Relaxed structures from a DFT study of Pd at the coincidence interface of Cu(111) with N-terminated WC-type TaN(0001)

They can include metastable forms and reference structures, such as a clean host or a free molecule. Learned potentials proposed many of the starting structures, and made any amorphous part.

A slab (Cu84N36PdTa27), relaxed in r2SCAN with the first 30 atoms held:
148
Lattice="7.5849 4.3791 0 -7.5849 4.3791 0 0 0 35.15" pbc="T T F"
Ta 0.838 1.462 13.418
Ta -1.683 2.925 13.418
Ta 3.374 2.925 13.418
Ta -4.218 4.389 13.418
Ta 0.839 4.39 13.418
Ta 5.895 4.39 13.418
Ta -1.69 5.841 13.418
Ta 3.366 5.841 13.418
Ta 0.846 7.304 13.418
N -3.373 2.926 14.565
N 1.684 2.925 14.565
N -0.845 7.305 14.565
N -0.845 1.466 14.683
N -5.901 4.385 14.675
N -0.845 4.385 14.675
N 4.212 4.385 14.675
N -3.373 5.845 14.683
N 1.684 5.845 14.683
Cu 0.448 0.782 16.236
Cu -0.899 2.927 16.236
Cu 4.157 2.927 16.236
Cu -4.612 5.067 16.236
Cu 0.445 5.067 16.236
Cu 5.502 5.067 16.236
Cu -2.08 5.161 16.236
Cu 2.977 5.161 16.236
Cu 1.629 7.306 16.236
Cu -3.373 2.926 16.441
Cu 1.684 2.925 16.441
Cu -0.845 7.305 16.441
Pd 0 0.003 5.231
N -0.869 1.508 6.47
N -3.381 2.909 6.475
N 1.685 2.924 6.486
N -5.849 4.384 6.469
N -0.826 4.384 6.475
N 4.212 4.383 6.485
N 1.685 5.843 6.486
N -3.381 5.859 6.475
N -0.869 7.259 6.47
Ta 3.37 2.925 7.5
Ta -1.703 2.953 7.54
Ta -4.184 4.385 7.54
Ta 0.84 4.385 7.501
Ta -1.704 5.817 7.54
Ta 3.37 5.846 7.501
Ta 0.827 1.442 7.602
Ta 5.925 4.386 7.602
Ta 0.827 7.328 7.603
N -0.842 1.46 9.104
N -3.371 2.93 9.106
N 1.68 2.919 9.094
N -5.908 4.386 9.104
N -0.85 4.386 9.105
N 4.22 4.386 9.094
N -3.371 5.841 9.105
N 1.68 5.852 9.094
N -0.842 7.311 9.104
Ta 0.842 1.467 10.518
Ta -1.688 2.926 10.508
Ta 3.369 2.926 10.5
Ta -4.216 4.385 10.508
Ta 0.842 4.385 10.501
Ta 5.896 4.385 10.518
Ta -1.687 5.845 10.508
Ta 3.369 5.845 10.501
Ta 0.841 7.304 10.518
N -0.845 1.467 11.934
N -3.374 2.924 11.921
N 1.685 2.929 11.924
N -5.9 4.385 11.933
N -0.843 4.385 11.927
N 4.208 4.385 11.929
N -3.374 5.846 11.928
N 1.685 5.842 11.93
N -0.845 7.304 11.928
Cu -5.901 4.384 18.298
Cu -0.844 4.384 18.298
Cu 4.212 4.384 18.298
Cu -2.102 2.175 18.366
Cu 0.399 2.2 18.366
Cu 2.955 2.175 18.366
Cu -3.357 4.401 18.365
Cu 1.699 4.401 18.365
Cu 6.756 4.401 18.365
Cu -2.129 6.579 18.366
Cu 0.426 6.554 18.366
Cu 2.927 6.579 18.365
Cu -0.844 1.465 20.435
Cu 1.682 1.457 20.412
Cu -4.64 3.66 20.411
Cu -2.1 3.656 20.411
Cu 0.417 3.66 20.411
Cu 2.957 3.656 20.411
Cu 5.473 3.66 20.411
Cu -3.372 5.845 20.435
Cu -0.846 5.837 20.411
Cu 1.685 5.845 20.435
Cu 4.21 5.836 20.411
Cu 0.428 8.035 20.411
Cu 0.424 0.735 22.487
Cu -3.369 2.925 22.474
Cu -0.841 2.927 22.486
Cu 1.688 2.925 22.474
Cu 4.216 2.927 22.487
Cu -4.635 5.114 22.487
Cu -2.104 5.114 22.487
Cu 0.422 5.114 22.487
Cu 2.952 5.114 22.487
Cu 5.478 5.114 22.487
Cu -0.841 7.304 22.474
Cu 1.688 7.306 22.486
Cu -2.105 2.196 24.549
Cu 0.426 2.196 24.549
Cu 2.952 2.196 24.549
Cu -3.368 4.384 24.549
Cu 1.689 4.384 24.549
Cu 6.745 4.384 24.549
Cu -2.103 6.575 24.549
Cu 0.424 6.575 24.549
Cu 2.954 6.575 24.549
Cu -5.897 4.385 24.551
Cu -0.84 4.385 24.551
Cu 4.216 4.385 24.551
Cu -0.837 1.467 26.608
Cu 1.691 1.466 26.61
Cu -4.63 3.656 26.61
Cu -2.102 3.656 26.609
Cu 0.427 3.656 26.61
Cu 2.955 3.656 26.609
Cu 5.483 3.656 26.61
Cu -3.365 5.846 26.608
Cu -0.837 5.846 26.609
Cu 1.691 5.846 26.608
Cu 4.219 5.846 26.609
Cu 0.427 8.035 26.609
Cu 0.426 0.736 28.651
Cu -3.366 2.925 28.651
Cu -0.838 2.926 28.651
Cu 1.69 2.925 28.651
Cu 4.218 2.926 28.651
Cu -4.631 5.115 28.651
Cu -2.102 5.115 28.651
Cu 0.426 5.115 28.651
Cu 2.954 5.115 28.651
Cu 5.482 5.115 28.651
Cu -0.838 7.305 28.651
Cu 1.69 7.305 28.651

A slab (Cu84N36PdTa27), relaxed in r2SCAN with the first 30 atoms held:
148
Lattice="7.5849 4.3791 0 -7.5849 4.3791 0 0 0 35.15" pbc="T T F"
Ta 0.838 1.462 13.418
Ta -1.683 2.925 13.418
Ta 3.374 2.925 13.418
Ta -4.218 4.389 13.418
Ta 0.839 4.39 13.418
Ta 5.895 4.39 13.418
Ta -1.69 5.841 13.418
Ta 3.366 5.841 13.418
Ta 0.846 7.304 13.418
N -3.373 2.926 14.565
N 1.684 2.925 14.565
N -0.845 7.305 14.565
N -0.845 1.466 14.683
N -5.901 4.385 14.675
N -0.845 4.385 14.675
N 4.212 4.385 14.675
N -3.373 5.845 14.683
N 1.684 5.845 14.683
Cu 0.448 0.782 16.236
Cu -0.899 2.927 16.236
Cu 4.157 2.927 16.236
Cu -4.612 5.067 16.236
Cu 0.445 5.067 16.236
Cu 5.502 5.067 16.236
Cu -2.08 5.161 16.236
Cu 2.977 5.161 16.236
Cu 1.629 7.306 16.236
Cu -3.373 2.926 16.441
Cu 1.684 2.925 16.441
Cu -0.845 7.305 16.441
Pd -1.683 2.926 5.036
N -0.855 1.486 6.468
N -3.349 2.924 6.468
N 1.663 2.925 6.475
N -5.903 4.381 6.48
N -0.855 4.364 6.468
N 4.223 4.403 6.475
N -3.362 5.825 6.475
N 1.682 5.848 6.48
N -0.84 7.304 6.481
Ta 0.849 1.47 7.542
Ta 3.369 2.926 7.516
Ta -4.216 4.395 7.542
Ta 0.849 4.382 7.542
Ta 5.89 4.38 7.543
Ta 3.369 5.836 7.542
Ta -1.696 5.851 7.542
Ta 0.841 7.305 7.502
Ta -1.688 2.926 7.665
N -0.847 1.469 9.102
N -3.369 2.926 9.102
N 1.682 2.926 9.102
N -5.898 4.391 9.098
N -0.847 4.383 9.102
N 4.212 4.387 9.102
N -3.372 5.844 9.102
N 1.687 5.84 9.098
N -0.851 7.305 9.098
Ta 0.842 1.466 10.508
Ta -1.688 2.926 10.532
Ta 3.369 2.926 10.502
Ta -4.217 4.386 10.508
Ta 0.842 4.386 10.508
Ta 5.897 4.384 10.508
Ta -1.687 5.847 10.508
Ta 3.368 5.845 10.508
Ta 0.84 7.305 10.5
N -0.843 1.462 11.935
N -3.377 2.926 11.929
N 1.683 2.926 11.922
N -5.902 4.384 11.927
N -0.843 4.389 11.934
N 4.212 4.385 11.927
N -3.373 5.845 11.928
N 1.683 5.846 11.928
N -0.843 7.305 11.922
Cu -5.903 4.384 18.298
Cu -0.846 4.384 18.298
Cu 4.21 4.384 18.298
Cu -2.104 2.174 18.366
Cu 0.397 2.2 18.365
Cu 2.952 2.174 18.366
Cu -3.359 4.4 18.366
Cu 1.697 4.4 18.365
Cu 6.754 4.4 18.366
Cu -2.131 6.579 18.365
Cu 0.424 6.554 18.366
Cu 2.925 6.579 18.365
Cu -0.848 1.465 20.435
Cu 1.678 1.457 20.412
Cu -4.644 3.659 20.411
Cu -2.104 3.655 20.412
Cu 0.413 3.659 20.411
Cu 2.952 3.655 20.411
Cu 5.469 3.659 20.411
Cu -3.376 5.844 20.435
Cu -0.85 5.836 20.411
Cu 1.681 5.844 20.435
Cu 4.206 5.836 20.411
Cu 0.424 8.034 20.411
Cu 0.418 0.734 22.487
Cu -3.375 2.924 22.474
Cu -0.847 2.926 22.486
Cu 1.682 2.924 22.474
Cu 4.21 2.926 22.486
Cu -4.641 5.113 22.487
Cu -2.11 5.113 22.487
Cu 0.415 5.113 22.487
Cu 2.946 5.113 22.487
Cu 5.472 5.113 22.487
Cu -0.847 7.303 22.474
Cu 1.682 7.305 22.486
Cu -2.112 2.195 24.549
Cu 0.418 2.195 24.549
Cu 2.944 2.195 24.549
Cu -3.376 4.383 24.549
Cu 1.681 4.383 24.549
Cu 6.738 4.383 24.549
Cu -2.11 6.574 24.549
Cu 0.416 6.574 24.549
Cu 2.946 6.574 24.549
Cu -5.904 4.384 24.551
Cu -0.848 4.384 24.551
Cu 4.209 4.384 24.551
Cu -0.846 1.466 26.608
Cu 1.682 1.465 26.609
Cu -4.638 3.655 26.61
Cu -2.11 3.655 26.609
Cu 0.418 3.655 26.61
Cu 2.946 3.655 26.609
Cu 5.475 3.655 26.609
Cu -3.374 5.845 26.608
Cu -0.846 5.844 26.609
Cu 1.683 5.845 26.608
Cu 4.211 5.845 26.609
Cu 0.418 8.034 26.609
Cu 0.417 0.735 28.651
Cu -3.375 2.924 28.651
Cu -0.847 2.924 28.651
Cu 1.681 2.924 28.651
Cu 4.209 2.925 28.651
Cu -4.64 5.114 28.651
Cu -2.111 5.114 28.651
Cu 0.417 5.114 28.651
Cu 2.945 5.114 28.651
Cu 5.473 5.114 28.651
Cu -0.847 7.304 28.651
Cu 1.681 7.304 28.651

A slab (Cu84N36PdTa27), relaxed in r2SCAN with the first 30 atoms held:
148
Lattice="7.5849 4.3791 0 -7.5849 4.3791 0 0 0 35.15" pbc="T T F"
Ta 0.838 1.462 13.418
Ta -1.683 2.925 13.418
Ta 3.374 2.925 13.418
Ta -4.218 4.389 13.418
Ta 0.839 4.39 13.418
Ta 5.895 4.39 13.418
Ta -1.69 5.841 13.418
Ta 3.366 5.841 13.418
Ta 0.846 7.304 13.418
N -3.373 2.926 14.565
N 1.684 2.925 14.565
N -0.845 7.305 14.565
N -0.845 1.466 14.683
N -5.901 4.385 14.675
N -0.845 4.385 14.675
N 4.212 4.385 14.675
N -3.373 5.845 14.683
N 1.684 5.845 14.683
Cu 0.448 0.782 16.236
Cu -0.899 2.927 16.236
Cu 4.157 2.927 16.236
Cu -4.612 5.067 16.236
Cu 0.445 5.067 16.236
Cu 5.502 5.067 16.236
Cu -2.08 5.161 16.236
Cu 2.977 5.161 16.236
Cu 1.629 7.306 16.236
Cu -3.373 2.926 16.441
Cu 1.684 2.925 16.441
Cu -0.845 7.305 16.441
N -0.844 1.464 6.495
N -3.372 2.924 6.496
N 1.684 2.924 6.496
N -5.9 4.383 6.495
N -0.844 4.383 6.495
N 4.213 4.383 6.495
N -3.372 5.843 6.495
N 1.684 5.843 6.495
N -0.844 7.303 6.496
Ta 0.84 1.467 7.539
Ta -1.688 2.926 7.539
Ta 3.368 2.927 7.539
Ta -4.216 4.386 7.539
Ta 0.84 4.386 7.539
Ta 5.897 4.386 7.539
Ta -1.688 5.846 7.539
Ta 3.368 5.846 7.539
Ta 0.84 7.306 7.539
N -0.845 1.466 9.103
N -3.373 2.926 9.104
N 1.683 2.926 9.104
N -5.902 4.386 9.103
N -0.845 4.386 9.103
N 4.211 4.386 9.103
N -3.373 5.845 9.103
N 1.683 5.845 9.103
N -0.845 7.305 9.104
Ta 0.841 1.466 10.509
Ta -1.688 2.926 10.509
Ta 3.369 2.925 10.509
Ta -4.216 4.385 10.509
Ta 0.841 4.385 10.509
Ta 5.897 4.385 10.509
Ta -1.687 5.845 10.509
Ta 3.369 5.845 10.509
Ta 0.84 7.305 10.509
N -0.845 1.466 11.931
N -3.373 2.926 11.925
N 1.684 2.926 11.925
N -5.901 4.385 11.931
N -0.845 4.385 11.93
N 4.212 4.385 11.93
N -3.373 5.845 11.932
N 1.683 5.845 11.931
N -0.845 7.305 11.925
Cu -5.903 4.385 18.299
Cu -0.846 4.385 18.299
Cu 4.21 4.384 18.298
Cu -2.105 2.174 18.367
Cu 0.397 2.2 18.365
Cu 2.952 2.175 18.367
Cu -3.359 4.401 18.366
Cu 1.697 4.401 18.365
Cu 6.754 4.401 18.365
Cu -2.13 6.579 18.366
Cu 0.425 6.554 18.366
Cu 2.926 6.579 18.366
Cu -0.848 1.466 20.435
Cu 1.677 1.459 20.415
Cu -4.643 3.66 20.411
Cu -2.103 3.656 20.411
Cu 0.413 3.661 20.411
Cu 2.952 3.655 20.411
Cu 5.471 3.66 20.411
Cu -3.375 5.845 20.435
Cu -0.847 5.838 20.415
Cu 1.682 5.844 20.435
Cu 4.207 5.834 20.415
Cu 0.425 8.036 20.411
Cu 0.415 0.735 22.491
Cu -3.374 2.923 22.47
Cu -0.845 2.927 22.485
Cu 1.68 2.929 22.478
Cu 4.211 2.928 22.485
Cu -4.642 5.116 22.483
Cu -2.107 5.115 22.483
Cu 0.421 5.115 22.491
Cu 2.946 5.11 22.491
Cu 5.475 5.11 22.491
Cu -0.843 7.308 22.478
Cu 1.682 7.306 22.485
Cu -2.109 2.193 24.543
Cu 2.944 2.199 24.542
Cu -5.905 4.387 24.546
Cu -3.373 4.385 24.533
Cu -0.841 4.387 24.546
Cu -2.105 6.579 24.543
Cu 2.948 6.572 24.543
Cu 0.416 2.199 24.555
Cu 1.683 4.385 24.572
Cu 4.211 4.38 24.558
Cu 6.74 4.385 24.572
Cu 0.423 6.578 24.556
Cu -0.853 1.476 26.625
Cu 1.68 1.469 26.603
Cu 2.952 3.643 26.627
Cu 5.473 3.643 26.627
Cu -4.634 3.657 26.593
Cu -2.11 3.657 26.592
Cu 0.408 3.659 26.628
Cu -3.373 5.844 26.591
Cu -0.84 5.848 26.603
Cu 4.213 5.84 26.603
Cu 1.693 5.855 26.627
Cu 0.432 8.038 26.628
Cu -3.374 2.87 28.627
Cu -4.687 5.143 28.627
Cu -2.061 5.143 28.628
Cu 0.4 0.749 28.658
Cu -0.869 2.939 28.692
Cu 1.663 2.934 28.659
Cu 4.211 2.897 28.692
Cu 0.437 5.127 28.659
Cu 2.949 5.093 28.659
Cu 5.473 5.093 28.659
Cu -0.825 7.314 28.659
Cu 1.707 7.319 28.692
Pd -3.374 4.385 30.539

A slab (Cu84N36PdTa27), relaxed in r2SCAN with the first 30 atoms held:
148
Lattice="7.5849 4.3791 0 -7.5849 4.3791 0 0 0 35.15" pbc="T T F"
Ta 0.838 1.462 13.418
Ta -1.683 2.925 13.418
Ta 3.374 2.925 13.418
Ta -4.218 4.389 13.418
Ta 0.839 4.39 13.418
Ta 5.895 4.39 13.418
Ta -1.69 5.841 13.418
Ta 3.366 5.841 13.418
Ta 0.846 7.304 13.418
N -3.373 2.926 14.565
N 1.684 2.925 14.565
N -0.845 7.305 14.565
N -0.845 1.466 14.683
N -5.901 4.385 14.675
N -0.845 4.385 14.675
N 4.212 4.385 14.675
N -3.373 5.845 14.683
N 1.684 5.845 14.683
Cu 0.448 0.782 16.236
Cu -0.899 2.927 16.236
Cu 4.157 2.927 16.236
Cu -4.612 5.067 16.236
Cu 0.445 5.067 16.236
Cu 5.502 5.067 16.236
Cu -2.08 5.161 16.236
Cu 2.977 5.161 16.236
Cu 1.629 7.306 16.236
Cu -3.373 2.926 16.441
Cu 1.684 2.925 16.441
Cu -0.845 7.305 16.441
N -0.844 1.464 6.496
N -3.372 2.924 6.496
N 1.684 2.924 6.496
N -5.9 4.383 6.496
N -0.844 4.383 6.496
N 4.213 4.383 6.496
N -3.372 5.843 6.496
N 1.684 5.843 6.496
N -0.844 7.303 6.496
Ta 0.84 1.467 7.539
Ta -1.688 2.926 7.539
Ta 3.368 2.927 7.539
Ta -4.217 4.386 7.539
Ta 0.84 4.386 7.539
Ta 5.897 4.386 7.539
Ta -1.688 5.846 7.539
Ta 3.368 5.846 7.539
Ta 0.84 7.306 7.539
N -0.845 1.466 9.103
N -3.373 2.926 9.104
N 1.683 2.926 9.104
N -5.902 4.386 9.104
N -0.845 4.386 9.103
N 4.211 4.386 9.103
N -3.373 5.845 9.103
N 1.683 5.845 9.103
N -0.845 7.305 9.104
Ta 0.841 1.466 10.51
Ta -1.688 2.926 10.509
Ta 3.369 2.925 10.51
Ta -4.216 4.385 10.51
Ta 0.841 4.385 10.509
Ta 5.897 4.385 10.509
Ta -1.687 5.845 10.509
Ta 3.369 5.845 10.509
Ta 0.84 7.305 10.509
N -0.845 1.466 11.931
N -3.373 2.926 11.925
N 1.684 2.926 11.925
N -5.901 4.385 11.93
N -0.845 4.385 11.931
N 4.212 4.385 11.931
N -3.373 5.845 11.932
N 1.684 5.845 11.931
N -0.845 7.305 11.925
Cu -5.903 4.385 18.298
Cu -0.846 4.384 18.299
Cu 4.211 4.384 18.298
Cu -2.104 2.175 18.367
Cu 0.397 2.199 18.366
Cu 2.952 2.174 18.366
Cu -3.359 4.4 18.367
Cu 1.697 4.401 18.365
Cu 6.753 4.4 18.365
Cu -2.131 6.579 18.365
Cu 0.425 6.553 18.365
Cu 2.926 6.579 18.366
Cu -0.847 1.465 20.436
Cu 1.678 1.458 20.414
Cu -4.643 3.66 20.412
Cu -2.103 3.656 20.414
Cu 0.415 3.66 20.412
Cu 2.954 3.655 20.409
Cu 5.47 3.659 20.413
Cu -3.375 5.844 20.436
Cu -0.849 5.837 20.413
Cu 1.683 5.845 20.436
Cu 4.207 5.835 20.412
Cu 0.425 8.035 20.408
Cu 0.419 0.732 22.487
Cu -3.374 2.924 22.474
Cu -0.843 2.926 22.487
Cu 1.685 2.926 22.475
Cu 4.21 2.927 22.487
Cu -4.642 5.115 22.487
Cu -2.108 5.115 22.487
Cu 0.42 5.115 22.487
Cu 2.949 5.112 22.487
Cu 5.474 5.111 22.487
Cu -0.843 7.304 22.475
Cu 1.682 7.308 22.487
Cu -2.108 2.193 24.542
Cu 0.425 2.194 24.549
Cu -3.374 4.385 24.542
Cu -0.842 4.386 24.546
Cu -2.107 6.58 24.549
Cu 2.946 6.573 24.549
Cu 2.946 2.196 24.553
Cu -5.902 4.387 24.556
Cu 1.686 4.386 24.554
Cu 4.213 4.383 24.556
Cu 6.74 4.382 24.553
Cu 0.422 6.575 24.554
Cu -0.841 1.467 26.606
Cu 1.694 1.461 26.627
Cu -4.636 3.654 26.607
Cu -2.107 3.656 26.596
Cu 0.421 3.654 26.608
Cu 2.95 3.655 26.61
Cu 5.478 3.665 26.627
Cu -3.369 5.846 26.606
Cu -0.845 5.846 26.608
Cu 1.677 5.841 26.626
Cu 4.212 5.846 26.607
Cu 0.421 8.035 26.61
Cu -3.414 2.901 28.639
Cu -0.804 2.902 28.641
Cu -2.108 5.161 28.641
Cu 0.433 0.726 28.654
Cu 1.699 2.918 28.654
Cu 4.211 2.94 28.655
Cu -4.619 5.104 28.688
Cu 0.403 5.104 28.688
Cu 2.935 5.104 28.655
Cu 5.477 5.134 28.688
Cu -0.843 7.32 28.654
Cu 1.669 7.298 28.655
Pd -2.112 3.652 30.563
